Relaxed structures from a DFT study of interstitial H near the interface of amorphous Al2O3 on amorphous In3GaZn2O8

They can include metastable forms and reference structures, such as a clean host or a free molecule. Learned potentials proposed many of the starting structures, and made any amorphous part.

A periodic cell (Al52Ga10HIn30O158Zn20, charge +1), relaxed in r2SCAN:
271
Lattice="11 0 0 0 11 0 0 0 26.1985" pbc="T T T"
O 7.568 9.512 0.235
In 8.267 3.534 0.265
In 2.515 3.8 0.58
O 5.612 7.142 0.587
O 10.965 10.486 0.669
O 9.347 5.109 1.03
Ga 5.756 5.258 1.015
Zn 4.06 0.309 1.126
Zn 7.35 0.328 1.11
O 5.981 3.202 1.083
In 3.55 7.452 1.122
O 1.38 7.749 1.11
In 9.399 9.113 1.111
O 3.874 5.217 1.403
In 0.085 6.135 1.59
O 9.123 2.234 1.662
Zn 10.963 2.711 1.702
O 3.255 9.669 1.746
O 3.316 2.091 1.919
Zn 1.295 9.625 1.854
O 1.077 4.209 2.214
O 5.77 0.257 2.289
O 9.422 7.502 2.447
O 0.811 1.088 2.581
O 8.696 10.598 2.584
O 6.538 5.624 2.737
Zn 8.455 5.689 2.683
In 5.355 2.274 2.803
O 3.909 7.266 3.198
Ga 10.313 0.217 3.323
Zn 4.085 5.219 3.419
Ga 2.343 1.613 3.477
Zn 8.816 2.745 3.539
O 0.187 9.546 3.58
O 0.537 6.6 3.699
In 4.184 9.433 3.662
O 7.118 1.977 3.958
O 9.457 4.506 4.002
O 6.121 8.953 4.109
O 4.707 3.6 4.241
Ga 10.128 7.807 4.185
O 3.479 0.375 4.289
In 7.233 10.715 4.254
In 0.652 4.485 4.354
Zn 2.286 7.156 4.374
O 9.935 1.477 4.577
In 6.419 6.909 4.56
O 2.637 5.326 4.843
O 1.766 2.655 4.894
O 8.511 7.167 5.048
O 2.884 8.755 5.274
Zn 1.111 9.588 5.343
In 6.292 2.889 5.68
O 6.849 5.017 5.682
O 8.751 10.148 5.675
O 10.819 8.177 5.927
O 6.262 0.501 5.997
Zn 4.241 0.523 6.073
In 8.948 4.995 6.084
In 3.136 3.958 6.242
O 0.091 4.902 6.319
O 5.158 6.986 6.259
In 9.199 1.035 6.498
Zn 1.191 1.641 6.534
O 4.473 2.398 6.612
O 8.124 2.951 6.742
In 8.845 8.424 6.939
O 1.131 10.709 6.868
Zn 0.362 6.623 7.087
In 3.88 8.27 7.179
Zn 5.872 5.534 7.322
O 10.611 2.086 7.48
O 4.266 10.318 7.629
O 9.348 6.442 7.674
O 2.116 2.88 7.754
O 1.781 7.782 7.881
In 6.414 10.771 8.019
O 4.176 4.761 8.066
O 7.131 8.751 8.086
Ga 0.923 9.493 8.213
O 8.359 0.559 8.388
In 3.989 2.564 8.714
O 10.17 9.155 8.8
O 5.946 1.736 8.886
In 7.786 2.78 8.857
O 6.826 4.834 8.905
In 0.372 3.049 9.117
Zn 8.621 5.613 9.277
O 4.357 8.062 9.29
O 9.435 3.865 9.716
Zn 2.285 7.513 9.838
O 1.788 9.674 9.844
In 3.922 10.133 9.891
O 3.233 1.103 10.008
In 4.84 5.203 10.058
In 6.568 8.228 10.051
In 9.256 0.067 10.184
O 6.041 10.288 10.221
O 10.83 1.359 10.367
O 1.843 3.739 10.398
O 8.512 7.208 10.437
Ga 10.17 8.051 10.355
O 0.541 6.903 10.627
Zn 1.465 0.452 10.674
O 4.639 3.247 10.712
Zn 5.958 1.599 10.907
O 7.95 1.663 10.873
O 3.211 6.297 11.059
O 6.029 6.472 11.181
O 9.861 9.517 11.526
Ga 3.009 2.733 11.566
In 9.247 2.926 11.858
In 1.44 5.297 11.857
O 3.72 9.522 12.011
Zn 7.902 6.34 12.148
O 2.091 1.285 12.324
In 4.49 7.465 12.299
O 10.853 3.99 12.431
O 7.963 4.495 12.603
O 6.266 8.598 12.596
O 5.283 1.242 12.681
Zn 5.499 10.358 12.776
O 2.905 4.059 12.853
O 10.012 1.382 13.3
Ga 9.921 8.951 13.302
O 8.697 7.55 13.492
Ga 0.831 1.426 13.611
In 2.447 9.447 13.64
O 0.619 8.353 13.729
O 0.921 5.638 14.034
O 3.407 7.508 14.002
Ga 5.875 2.048 14.197
O 5.681 3.892 14.249
Al 10.96 4.201 14.16
Al 7.532 4.187 14.287
Zn 3.85 4.486 14.36
O 7.69 2.385 14.472
In 7.122 8.491 14.547
O 1.304 10.928 14.57
O 6.324 10.424 14.651
O 0.921 2.857 14.758
O 9.4 9.906 14.818
O 9.444 4.467 15.039
Al 0.75 7.07 14.954
In 9.139 1.059 15.216
O 7.28 5.677 15.352
O 3.063 9.368 15.712
Al 3.642 7.62 15.846
O 5.231 1.552 15.92
O 4.043 5.746 15.901
O 10.207 7.229 15.86
O 5.62 7.661 15.918
Al 8.966 5.949 15.954
O 1.923 6.874 16.228
Al 6.13 0.041 16.267
O 2.992 3.503 16.304
Al 9.758 8.937 16.3
Al 1.814 10.502 16.255
Al 5.765 5.829 16.381
Al 1.223 2.621 16.519
O 8.074 8.438 16.604
O 10.382 2.034 16.715
Al 2.373 5.176 16.691
O 7.808 0.37 16.787
O 2.051 1.112 16.882
O 0.282 9.698 16.924
Al 4.525 2.842 16.959
O 0.629 4.302 17.059
O 5.721 4.158 17.228
Al 9.764 3.563 17.397
O 5.497 9.832 17.385
O 8.876 5.144 17.535
Al 6.536 8.263 17.47
O 8.026 2.856 17.827
O 3.869 7.737 17.856
O 6.611 6.396 17.957
Al 7.256 4.43 18.106
O 2.594 10.227 18.227
Al 7.899 1.198 18.343
Al 4.097 9.39 18.344
O 4.19 1.993 18.456
O 2.538 5.289 18.451
Al 2.519 1.102 18.707
Al 0.83 9.595 18.655
O 1.418 2.564 18.797
Al 2.708 6.955 18.924
Al 1.087 4.359 19.064
O 1.302 7.961 19.113
O 6.459 0.581 19.199
O 10.167 3.482 19.205
O 6.837 8.55 19.233
O 10.14 9.082 19.263
O 9.309 0.865 19.371
O 0.781 0.205 19.518
Al 10.865 1.843 19.518
O 0.016 5.726 19.492
Al 7.207 6.819 19.666
O 7.492 4.718 19.866
Al 10.652 7.43 19.886
Al 5.044 1.513 19.96
Al 9.406 5.025 19.987
O 8.908 6.803 20.054
O 4.555 9.357 20.142
Al 6.385 9.987 20.298
Al 9.473 10.336 20.271
O 3.326 0.856 20.425
O 3.427 6.798 20.531
O 5.925 6.383 20.838
O 5.905 2.824 20.93
O 1.798 4.309 20.899
O 7.967 10.222 21.096
O 0.413 1.897 21.257
Al 6.119 4.638 21.275
Al 4.843 7.759 21.282
Al 0.963 0.159 21.389
O 5.543 0.351 21.438
O 2.06 9.739 21.439
Al 3.758 10.426 21.494
Al 2.951 5.477 21.585
O 0.171 7.417 21.593
O 9.762 4.657 21.717
O 10.426 10.353 21.725
O 6.208 8.74 21.972
Al 1.335 3.085 22.096
O 4.345 4.528 22.14
Al 6.423 1.708 22.258
Al 1.733 8.137 22.343
Al 0.169 5.763 22.439
O 3.662 8.311 22.57
Al 7.609 9.494 22.653
O 8.126 2.113 22.751
O 7.187 4.758 22.782
O 1.952 6.316 22.77
Al 8.727 3.833 22.898
O 2.719 2.406 23.047
O 1.049 0.308 23.25
O 0.684 4.113 23.317
O 3.894 10.879 23.327
Al 4.113 3.41 23.495
O 9.079 8.965 23.506
Al 10.648 10.029 23.457
O 5.566 2.393 23.673
O 7.014 10.927 23.662
Al 2.55 0.844 23.857
O 10.23 6.072 23.941
O 5.099 6.38 23.906
O 0.837 8.673 23.927
Al 8.306 1.107 24.248
Al 6.637 5.741 24.176
Al 4.192 7.789 24.157
Al 9.325 7.468 24.447
Al 5.331 10.721 24.366
O 9.889 0.393 24.595
O 9.316 3.66 24.578
Al 10.919 4.459 24.849
O 7.609 7.138 24.775
O 5.328 9.031 24.847
O 3.971 3.429 25.275
O 2.898 7.689 25.311
Al 1.093 7.518 25.433
O 2.083 0.463 25.583
Al 5.609 2.513 25.583
O 6.633 4.66 25.566
H 2.172 10.497 25.646
O 4.972 0.795 25.711
O 7.426 1.709 25.662
Al 0.23 0.852 25.76
O 1.02 5.501 25.848
Al 6.58 8.217 25.817
O 0.56 2.644 25.939
O 10.275 7.805 25.879

A periodic cell (Al52Ga10HIn30O158Zn20, charge -1), relaxed in r2SCAN:
271
Lattice="11 0 0 0 11 0 0 0 26.1985" pbc="T T T"
O 7.518 9.488 0.192
In 8.322 3.463 0.323
In 2.587 3.839 0.59
O 5.634 7.125 0.559
Zn 3.435 0.438 0.778
O 9.366 5.11 1.03
Ga 5.807 5.244 1.042
O 10.649 10.777 0.99
Zn 7.078 0.175 1.109
O 6.024 3.165 1.122
In 3.583 7.461 1.115
O 1.435 7.67 1.156
In 9.306 9.128 1.153
O 3.936 5.234 1.425
In 0.162 6.083 1.496
Zn -0.001 2.836 1.735
Zn 1.256 9.634 1.726
O 3.233 9.734 1.722
O 9.174 2.277 1.814
O 3.309 2.166 1.891
O 1.146 4.254 2.339
O 9.429 7.495 2.422
O 5.728 0.152 2.51
O 0.882 1.224 2.582
O 8.539 10.574 2.591
O 6.581 5.65 2.748
Zn 8.499 5.712 2.685
In 5.308 2.193 2.796
Ga 10.255 0.326 2.99
O 3.986 7.314 3.187
Zn 4.077 5.246 3.43
Ga 2.352 1.744 3.503
O 0.133 9.61 3.493
In 4.26 9.612 3.543
Zn 8.818 2.791 3.636
O 0.562 6.67 3.7
O 7.093 2.042 3.962
O 9.471 4.559 4.049
Ga 10.153 7.878 4.135
O 4.661 3.593 4.213
O 3.484 0.507 4.303
Zn 2.329 7.26 4.292
O 6.085 8.987 4.26
In 7.219 10.755 4.266
In 0.667 4.595 4.39
O 9.92 1.394 4.493
In 6.388 6.949 4.545
O 1.765 2.75 4.947
O 2.668 5.44 4.902
O 8.519 7.203 5.032
O 2.901 8.875 5.196
Zn 1.095 9.692 5.216
In 6.28 2.948 5.651
O 6.827 5.064 5.691
O 8.668 10.174 5.748
O 10.821 8.259 5.909
O 6.252 0.576 6.013
Zn 4.243 0.587 6.069
In 8.936 5.066 6.075
In 3.133 4.006 6.245
O 5.163 7.023 6.295
In 9.215 1.066 6.432
O 0.094 4.938 6.372
Zn 1.208 1.661 6.515
O 4.484 2.466 6.633
O 8.14 2.996 6.715
O 1.166 10.732 6.817
In 8.825 8.442 6.9
Zn 0.376 6.694 7.021
In 3.864 8.349 7.097
Zn 5.857 5.567 7.334
O 10.623 2.061 7.48
O 4.271 10.375 7.634
O 9.341 6.496 7.675
O 2.123 2.898 7.764
O 1.792 7.825 7.852
In 6.433 10.805 7.991
O 4.171 4.789 8.101
O 7.151 8.796 8.119
Ga 0.927 9.526 8.157
O 8.369 0.614 8.362
In 4 2.592 8.716
In 7.803 2.789 8.821
O 10.182 9.21 8.809
O 5.954 1.756 8.897
O 6.837 4.846 8.905
In 0.383 3.079 9.082
Zn 8.627 5.636 9.259
O 4.341 8.101 9.267
O 9.447 3.886 9.694
Zn 2.323 7.523 9.789
O 1.784 9.725 9.802
In 3.918 10.162 9.864
O 3.236 1.142 10.03
In 6.563 8.254 10.044
In 9.287 0.067 10.125
In 4.868 5.204 10.065
O 6.027 10.314 10.248
Ga 10.194 8.071 10.336
O 10.822 1.405 10.38
O 1.849 3.743 10.396
O 8.534 7.225 10.437
O 0.576 6.932 10.614
Zn 1.454 0.473 10.661
O 4.658 3.257 10.731
Zn 5.983 1.606 10.905
O 7.972 1.651 10.865
O 3.226 6.301 11.048
O 6.046 6.492 11.174
O 9.882 9.531 11.523
Ga 3.014 2.721 11.552
In 9.288 2.91 11.813
In 1.457 5.302 11.838
O 3.713 9.524 12.003
Zn 7.923 6.328 12.125
O 2.087 1.277 12.328
In 4.491 7.477 12.278
O 10.872 3.988 12.416
O 7.971 4.476 12.57
O 6.266 8.602 12.596
O 5.292 1.245 12.682
Zn 5.509 10.364 12.74
O 2.903 4.046 12.849
O 10.023 1.387 13.318
Ga 9.924 8.947 13.288
O 8.698 7.546 13.481
Ga 0.842 1.409 13.626
In 2.45 9.429 13.633
O 0.62 8.338 13.729
O 0.933 5.625 14.025
O 3.418 7.484 13.992
Al 10.98 4.18 14.145
Ga 5.876 2.039 14.205
O 5.69 3.884 14.233
Al 7.549 4.172 14.257
Zn 3.862 4.486 14.341
O 7.687 2.375 14.486
In 7.12 8.482 14.54
O 6.323 10.414 14.647
O 1.311 10.904 14.577
O 0.935 2.843 14.769
O 9.409 9.893 14.816
Al 0.753 7.051 14.948
O 9.446 4.46 14.982
In 9.138 1.047 15.22
O 7.284 5.659 15.331
O 3.072 9.338 15.698
Al 3.649 7.593 15.839
O 5.229 1.533 15.928
O 4.049 5.719 15.896
Al 8.973 5.913 15.928
O 10.206 7.203 15.85
O 5.626 7.634 15.911
O 1.929 6.85 16.217
Al 6.127 0.018 16.267
O 2.996 3.479 16.321
Al 9.764 8.912 16.292
Al 1.828 10.468 16.262
Al 5.776 5.798 16.37
Al 1.234 2.598 16.54
O 8.077 8.426 16.595
O 10.386 2.014 16.717
Al 2.366 5.15 16.689
O 7.803 0.349 16.787
O 2.065 1.081 16.877
O 0.292 9.659 16.922
Al 4.522 2.813 16.98
O 0.626 4.286 17.048
O 5.727 4.128 17.224
Al 9.773 3.533 17.419
O 5.499 9.8 17.379
O 8.871 5.099 17.497
Al 6.544 8.234 17.467
O 8.028 2.819 17.838
O 6.621 6.365 17.944
O 3.878 7.704 17.853
Al 7.264 4.395 18.106
O 2.605 10.182 18.206
Al 7.889 1.162 18.354
O 2.546 5.261 18.447
Al 4.111 9.354 18.359
O 4.191 1.959 18.478
Al 2.515 1.058 18.715
Al 0.842 9.553 18.658
O 1.417 2.54 18.756
Al 2.726 6.921 18.935
Al 1.107 4.33 19.086
O 1.312 7.916 19.11
O 6.453 0.541 19.209
O 10.165 3.446 19.216
O 6.848 8.514 19.225
O 9.319 0.821 19.347
O 10.155 9.044 19.265
O 0.808 0.187 19.476
Al 10.869 1.807 19.506
O 0.015 5.684 19.469
Al 7.211 6.778 19.663
O 7.501 4.681 19.863
Al 10.66 7.382 19.893
Al 5.036 1.462 19.994
Al 9.418 4.992 20.02
O 8.913 6.767 20.036
O 4.56 9.312 20.141
Al 6.38 9.935 20.32
Al 9.466 10.3 20.262
O 3.315 0.8 20.436
O 3.445 6.749 20.535
O 5.93 6.335 20.825
O 1.835 4.247 20.884
O 5.917 2.762 20.959
O 7.967 10.209 21.097
O 0.439 1.875 21.218
Al 6.116 4.589 21.299
Al 4.86 7.714 21.289
Al 1.004 0.137 21.365
O 2.056 9.68 21.381
O 5.527 0.29 21.451
Al 2.964 5.423 21.591
O 0.166 7.343 21.593
Al 3.748 10.365 21.554
O 9.758 4.648 21.74
O 10.443 10.357 21.681
O 6.239 8.701 21.938
Al 1.351 3.041 22.105
O 4.37 4.492 22.161
Al 6.45 1.62 22.292
Al 1.722 8.093 22.312
O 3.68 8.324 22.546
Al 0.175 5.732 22.556
O 8.152 2.068 22.741
Al 7.613 9.477 22.665
O 7.176 4.723 22.787
O 1.975 6.277 22.754
Al 8.715 3.804 22.899
O 2.742 2.389 23.039
O 1.077 0.298 23.19
O 0.653 4.04 23.325
Al 10.659 10.062 23.416
O 3.868 10.889 23.388
Al 4.146 3.348 23.512
O 9.095 8.947 23.472
O 7.013 10.934 23.649
O 5.587 2.311 23.697
O 0.827 8.705 23.796
O 5.169 6.415 23.876
Al 2.499 0.855 23.952
O 10.254 6.034 24.036
Al 4.203 7.791 24.143
Al 6.681 5.717 24.203
Al 8.35 1.097 24.276
Al 5.323 10.738 24.41
Al 9.409 7.479 24.47
O 9.924 0.328 24.595
O 9.235 3.641 24.565
O 7.674 7.117 24.78
O 5.362 9.023 24.789
Al 10.928 4.222 24.932
O 4.051 3.415 25.286
O 2.92 7.716 25.298
Al 1.194 8.23 25.532
O 2.032 0.882 25.63
Al 5.652 2.482 25.628
O 6.67 4.644 25.6
O 7.453 1.668 25.693
O 5.037 0.743 25.835
Al 6.583 8.175 25.76
Al 0.214 0.859 25.85
O 10.342 8.011 25.866
O 0.145 2.632 25.961
O 1.102 5.096 25.962
H 1.419 9.746 26.052

A periodic cell (Al52Ga10HIn30O158Zn20, charge +1), relaxed in r2SCAN:
271
Lattice="11 0 0 0 11 0 0 0 26.1985" pbc="T T T"
H 2.658 1.176 0.161
O 0.335 10.091 0.168
In 8.231 3.566 0.284
O 7.614 9.589 0.261
In 2.58 3.791 0.702
O 5.579 7.263 0.681
Ga 5.768 5.353 1.035
Zn 7.647 0.503 1.106
O 5.979 3.235 1.086
O 9.31 5.059 1.115
In 3.481 7.461 1.125
In 9.427 9.052 1.079
Zn 4.43 10.978 1.094
O 1.324 7.785 1.175
O 3.89 5.258 1.422
In 0.093 6.069 1.41
O 9.032 2.11 1.615
Zn 10.956 2.366 1.613
O 3.346 9.615 1.818
O 3.332 1.964 1.856
Zn 1.385 9.799 1.91
O 6.004 0.249 2.25
O 1.042 3.836 2.279
O 9.436 7.455 2.404
O 0.855 0.748 2.551
O 8.865 10.517 2.562
In 5.379 2.215 2.754
O 6.535 5.637 2.765
Zn 8.468 5.666 2.752
O 3.874 7.21 3.218
Ga 2.369 1.509 3.423
Zn 4.148 5.197 3.447
Zn 8.856 2.683 3.489
Ga 10.341 0.033 3.561
O 0.537 6.434 3.59
O 0.255 9.393 3.62
In 4.167 9.303 3.76
O 7.156 1.94 3.952
O 9.429 4.429 4.03
Ga 10.189 7.687 4.12
O 6.136 8.919 4.134
O 4.735 3.53 4.197
In 7.235 10.686 4.186
O 3.559 0.307 4.262
In 0.639 4.344 4.308
Zn 2.237 7.042 4.342
O 10.033 1.493 4.577
In 6.447 6.879 4.586
O 2.635 5.221 4.812
O 1.799 2.509 4.873
O 8.544 7.114 5.008
O 2.859 8.624 5.31
Zn 1.121 9.472 5.404
O 8.87 10.151 5.54
In 6.307 2.869 5.642
O 6.863 4.983 5.689
O 10.843 8.044 5.893
O 6.327 0.46 5.986
Zn 4.294 0.494 6.055
In 8.973 4.932 6.088
In 3.117 3.882 6.231
O 0.127 4.824 6.29
O 5.157 6.933 6.255
In 9.184 1.03 6.48
Zn 1.196 1.566 6.527
O 4.506 2.365 6.605
O 8.121 2.921 6.748
In 8.895 8.384 6.866
O 1.131 10.64 6.88
Zn 0.389 6.532 7.096
In 3.876 8.207 7.187
Zn 5.865 5.477 7.318
O 10.619 2.047 7.465
O 4.289 10.268 7.601
O 9.368 6.386 7.657
O 2.128 2.806 7.752
O 1.776 7.727 7.9
O 7.167 8.711 7.977
In 6.433 10.734 8.005
O 4.166 4.719 8.065
Ga 0.931 9.446 8.241
O 8.372 0.526 8.375
In 4.004 2.532 8.71
O 10.172 9.111 8.778
O 5.951 1.694 8.903
In 7.78 2.757 8.857
O 6.824 4.81 8.913
In 0.377 3.004 9.11
Zn 8.634 5.578 9.268
O 4.387 8.01 9.266
O 9.439 3.83 9.712
Zn 2.26 7.497 9.857
In 6.575 8.154 9.93
O 1.819 9.627 9.854
In 3.961 10.095 9.877
O 3.267 1.056 9.994
In 4.816 5.205 10.055
In 9.254 0.063 10.189
O 6.089 10.2 10.172
O 10.865 1.305 10.339
Ga 10.15 8.034 10.347
O 1.832 3.736 10.393
O 8.499 7.182 10.411
O 0.515 6.885 10.633
Zn 1.508 0.425 10.667
O 4.629 3.243 10.71
Zn 5.952 1.617 10.916
O 7.951 1.662 10.872
O 3.202 6.304 11.068
O 6.015 6.483 11.165
O 9.845 9.504 11.511
Ga 3.001 2.758 11.572
In 9.211 2.951 11.875
In 1.423 5.301 11.858
O 3.736 9.536 12.003
Zn 7.87 6.385 12.157
O 2.098 1.3 12.313
In 4.492 7.476 12.306
O 10.832 4.005 12.433
O 7.947 4.532 12.607
O 5.3 1.237 12.679
O 6.252 8.582 12.664
Zn 5.51 10.352 12.801
O 2.904 4.085 12.851
O 10.005 1.39 13.278
Ga 9.917 8.968 13.297
O 8.7 7.567 13.497
Ga 0.824 1.452 13.589
In 2.453 9.483 13.637
O 0.622 8.389 13.719
O 0.905 5.67 14.025
O 3.394 7.549 14.004
Ga 5.885 2.062 14.19
O 5.673 3.907 14.246
Al 10.943 4.235 14.161
Al 7.516 4.224 14.292
O 7.699 2.419 14.45
Zn 3.838 4.497 14.376
In 7.131 8.523 14.575
O 1.305 10.965 14.564
O 0.915 2.888 14.73
O 6.345 10.471 14.665
O 9.397 9.932 14.812
Al 0.748 7.106 14.943
O 9.433 4.503 15.051
In 9.141 1.087 15.205
O 7.269 5.722 15.352
O 3.063 9.416 15.714
Al 3.634 7.665 15.849
O 5.239 1.594 15.918
O 4.04 5.795 15.898
O 10.204 7.273 15.853
O 5.612 7.712 15.935
Al 8.959 5.997 15.954
O 1.915 6.919 16.222
Al 6.139 0.088 16.281
O 2.997 3.552 16.272
Al 9.759 8.976 16.303
Al 1.812 10.552 16.255
Al 5.758 5.884 16.389
Al 1.213 2.668 16.488
O 8.073 8.479 16.621
O 10.375 2.085 16.69
Al 2.368 5.223 16.686
O 7.822 0.419 16.789
O 2.043 1.17 16.872
Al 4.534 2.899 16.937
O 0.276 9.751 16.927
O 0.637 4.344 17.031
O 5.723 4.213 17.222
Al 9.763 3.616 17.378
O 5.49 9.883 17.394
O 8.877 5.202 17.54
Al 6.526 8.31 17.484
O 8.025 2.923 17.822
O 3.849 7.79 17.862
O 6.602 6.449 17.966
Al 7.25 4.496 18.116
O 2.58 10.297 18.22
Al 7.909 1.267 18.335
Al 4.077 9.445 18.339
O 4.19 2.065 18.435
O 2.537 5.339 18.443
Al 2.53 1.176 18.694
Al 0.819 9.659 18.659
O 1.419 2.615 18.812
Al 2.69 7.004 18.934
Al 1.089 4.415 19.069
O 6.457 0.664 19.17
O 10.184 3.538 19.18
O 1.31 8.044 19.152
O 6.809 8.605 19.244
O 10.137 9.143 19.272
O 9.312 0.936 19.373
O 0.024 5.8 19.449
O 0.769 0.251 19.549
Al 10.871 1.904 19.538
Al 7.198 6.873 19.685
Al 5.051 1.617 19.946
O 7.478 4.804 19.874
Al 10.648 7.488 19.903
Al 9.416 5.087 19.954
O 8.907 6.863 20.044
O 4.518 9.436 20.142
Al 6.366 10.07 20.274
Al 9.467 10.405 20.261
O 3.325 0.951 20.401
O 3.398 6.854 20.544
O 5.867 2.934 20.933
O 1.816 4.364 20.899
O 5.91 6.477 20.87
O 7.958 10.255 21.069
O 0.439 1.939 21.292
Al 6.112 4.731 21.313
Al 4.793 7.841 21.292
Al 0.956 0.231 21.418
O 5.553 0.458 21.393
Al 3.779 10.559 21.471
O 9.819 4.667 21.635
Al 2.914 5.559 21.63
O 0.14 7.485 21.616
O 2.072 9.876 21.56
O 10.413 10.467 21.737
O 6.124 8.86 21.992
Al 1.356 3.153 22.092
O 4.337 4.654 22.206
Al 6.444 1.814 22.254
Al 1.692 8.187 22.387
Al 0.086 5.804 22.517
O 3.603 8.294 22.606
Al 7.545 9.592 22.642
O 8.117 2.323 22.694
O 7.157 4.916 22.834
O 1.861 6.343 22.808
O 2.749 2.468 23.022
Al 8.79 4.126 22.98
O 0.635 4.094 23.35
O 3.951 10.94 23.286
O 8.975 8.926 23.445
Al 10.441 10.008 23.412
O 1.022 0.434 23.528
Al 4.113 3.497 23.529
O 7.033 0.086 23.589
O 5.554 2.465 23.676
O 9.794 5.95 23.751
Al 2.665 0.924 23.892
O 0.726 8.821 23.861
O 4.961 6.444 24.139
Al 8.371 1.362 24.192
Al 6.545 5.851 24.239
Al 4.119 7.924 24.235
Al 5.392 10.804 24.325
Al 9.225 7.426 24.409
O 9.765 0.324 24.535
O 9.329 3.464 24.603
O 7.524 7.223 24.851
O 5.347 9.13 24.86
Al 0.055 3.881 24.975
Al 0.421 0.631 25.317
O 3.964 3.424 25.311
O 2.795 8.069 25.372
O 2.321 0.662 25.611
O 7.404 1.799 25.618
Al 5.61 2.533 25.591
O 6.641 4.762 25.617
Al 1.006 8.421 25.619
O 5.018 0.813 25.709
O 10.261 7.743 25.805
O 0.403 2.331 25.866
Al 6.556 8.322 25.885
O 1.014 4.966 26.005
